Relaxed surfaces of PrCsBr4 (P4/nbm)

Miller indices refer to the conventional cell with roughly a = 7.0 Å, c = 8.6 Å. A slab's termination, or an adsorbate's site, needn't be the most stable one. Unless it was free, the lattice is the bulk crystal's, which may come from another functional.

A (100) slab (16 Br, 4 Cs and 4 Pr atoms), relaxed in r2SCAN+rVV10:
24
Lattice="7.0145 0 0 0 8.5827 0 0 0 29.4743" pbc="T T F"
Br 6.615 1.496 7.825
Br 3.906 7.087 7.825
Cs 5.261 4.291 9.259
Pr 5.261 0 9.743
Br 2.993 1.681 10.597
Br 0.514 6.902 10.597
Br 6.657 1.785 11.791
Br 3.865 6.798 11.791
Pr 1.754 0 12.963
Cs 1.754 4.291 13.061
Br 3.966 1.634 14.166
Br 6.556 6.949 14.166
Br 0.459 1.634 15.308
Br 3.049 6.949 15.308
Cs 5.261 4.291 16.413
Pr 5.261 0 16.511
Br 3.15 1.785 17.683
Br 0.357 6.798 17.683
Br 6.5 1.681 18.877
Br 4.022 6.902 18.877
Pr 1.754 0 19.731
Cs 1.754 4.291 20.216
Br 3.108 1.496 21.649
Br 0.399 7.087 21.649

A (212) slab (40 Br, 10 Cs and 10 Pr atoms), relaxed in r2SCAN+rVV10 with the first 20 atoms held:
60
Lattice="11.0845 0 0 -4.4389 15.0437 0 0 0 28.1468" pbc="T T F"
Br 3.798 1.338 12.022
Pr 1.097 2.777 12.174
Cs 4.42 10.299 12.174
Br 1.578 7.989 12.359
Br 9.481 1.816 13.255
Pr -1.122 7.028 13.44
Cs 2.2 14.55 13.44
Br 7.261 8.466 13.592
Br 5.633 13.328 13.846
Br -1.233 13.373 13.963
Br 7.853 4.934 14.184
Br 0.987 4.979 14.3
Br -0.641 9.841 14.554
Cs 4.42 3.757 14.707
Pr 7.743 11.279 14.707
Br 1.578 1.447 14.892
Br 5.042 10.318 15.787
Pr 9.962 0.486 15.973
Cs 2.2 8.008 15.973
Br 7.261 1.925 16.125
Br 5.153 4.508 7.581
Br -0.349 10.581 7.698
Br 0.811 6.952 7.77
Br -2.71 13.437 8.305
Cs 7.286 10.071 8.38
Pr 2.794 5.213 8.843
Cs 4.769 14.507 8.816
Br 3.485 11.18 8.885
Br 1.407 2.732 9.071
Br 4.075 7.784 9.54
Pr 1.228 9.348 9.615
Br 1.236 14.571 9.636
Cs 6.931 5.518 10.649
Br -1.549 8.3 10.645
Pr -1.279 13.684 10.803
Br -0.677 4.93 11.153
Br 0.588 0.041 11.27
Br 0.735 11.503 11.542
Br 3.411 4.826 11.598
Br -3.24 11.459 11.634
Br -1.224 6.847 16.513
Br 3.209 13.481 16.549
Br 5.885 6.804 16.605
Br -0.613 3.222 16.877
Br -3.788 13.377 16.994
Pr 7.899 4.622 17.344
Br -2.916 10.007 17.502
Cs -0.311 12.789 17.498
Br 5.384 3.736 18.511
Pr 5.392 8.959 18.531
Br 2.545 10.523 18.607
Br 9.652 0.531 19.075
Cs 1.851 3.8 19.331
Br 3.135 7.127 19.262
Pr 3.826 13.093 19.303
Br 9.33 4.87 19.841
Cs -0.666 8.235 19.767
Br 6.969 7.726 20.449
Br 5.809 11.355 20.377
Br 1.467 13.799 20.565

A (110) slab (24 Br, 6 Cs and 6 Pr atoms), relaxed in r2SCAN+rVV10:
36
Lattice="8.5827 0 0 0 9.92 0 0 0 31.26" pbc="T T F"
Br 7.311 0.354 8.229
Br 7.311 4.606 8.229
Cs 4.052 0.102 9.766
Cs 4.052 4.858 9.766
Br 1.359 2.48 9.896
Br 6.418 7.44 10.328
Br 1.46 7.44 10.456
Pr 8.211 0.022 10.862
Pr 8.211 4.938 10.862
Br 6.448 2.48 11.339
Br 1.617 0.599 13.041
Br 1.617 4.361 13.041
Br 6.764 5.63 13.322
Br 6.764 9.25 13.322
Br 1.593 7.44 14.778
Br 6.911 2.48 15.041
Cs 4.291 0.034 15.63
Cs 4.291 4.926 15.63
Pr 0 4.964 15.63
Pr 0 9.916 15.63
Br 1.672 2.48 16.219
Br 6.99 7.44 16.482
Br 1.819 5.63 17.938
Br 1.819 9.25 17.938
Br 6.966 0.599 18.219
Br 6.966 4.361 18.219
Br 2.135 2.48 19.921
Pr 0.371 0.022 20.398
Pr 0.371 4.938 20.398
Br 7.123 7.44 20.804
Br 2.165 7.44 20.932
Br 7.224 2.48 21.364
Cs 4.531 0.102 21.494
Cs 4.531 4.858 21.494
Br 1.272 0.354 23.031
Br 1.272 4.606 23.031

A (001) slab (16 Br, 4 Cs and 4 Pr atoms), relaxed in r2SCAN+rVV10:
24
Lattice="7.0145 0 0 0 7.0145 0 0 0 33.5455" pbc="T T F"
Cs 5.261 5.261 8.507
Br 6.533 0.462 10.813
Br 3.988 3.045 10.813
Br 0.462 3.988 10.813
Br 3.045 6.533 10.813
Pr 1.754 1.754 12.403
Pr 5.261 5.261 12.557
Br 3.966 0.476 14.155
Br 6.555 3.031 14.155
Br 3.031 3.966 14.155
Br 0.476 6.555 14.155
Cs 1.754 1.754 16.753
Cs 5.261 5.261 16.792
Br 6.538 0.459 19.391
Br 3.983 3.048 19.391
Br 0.459 3.983 19.391
Br 3.048 6.538 19.391
Pr 1.754 1.754 20.989
Pr 5.261 5.261 21.143
Br 3.97 0.481 22.733
Br 6.552 3.026 22.733
Br 3.026 3.97 22.733
Br 0.481 6.552 22.733
Cs 1.754 1.754 25.038

A (100) slab (24 Br, 6 Cs and 6 Pr atoms), relaxed in r2SCAN+rVV10 with the first 16 atoms held:
36
Lattice="7.0145 0 0 0 8.5827 0 0 0 36.4888" pbc="T T F"
Br 3.975 1.673 14.27
Br 6.547 6.91 14.27
Br 0.467 1.673 15.205
Br 3.04 6.91 15.205
Pr 5.261 0 16.491
Cs 5.261 4.291 16.491
Br 3.04 1.673 17.777
Br 0.467 6.91 17.777
Br 6.547 1.673 18.712
Br 3.975 6.91 18.712
Pr 1.754 0 19.998
Cs 1.754 4.291 19.998
Br 3.975 1.673 21.284
Br 6.547 6.91 21.284
Br 0.467 1.673 22.219
Br 3.04 6.91 22.219
Br 6.615 1.495 7.81
Br 3.907 7.088 7.81
Cs 5.261 4.291 9.247
Pr 5.261 0 9.735
Br 2.997 1.68 10.638
Br 0.511 6.903 10.638
Br 6.633 1.774 11.773
Br 3.889 6.809 11.773
Pr 1.754 0 12.977
Cs 1.754 4.291 13.009
Pr 5.261 0 23.511
Cs 5.261 4.291 23.48
Br 3.125 1.774 24.716
Br 0.382 6.809 24.716
Br 6.504 1.68 25.851
Br 4.018 6.903 25.851
Pr 1.754 0 26.754
Cs 1.754 4.291 27.242
Br 3.107 1.495 28.679
Br 0.4 7.088 28.679
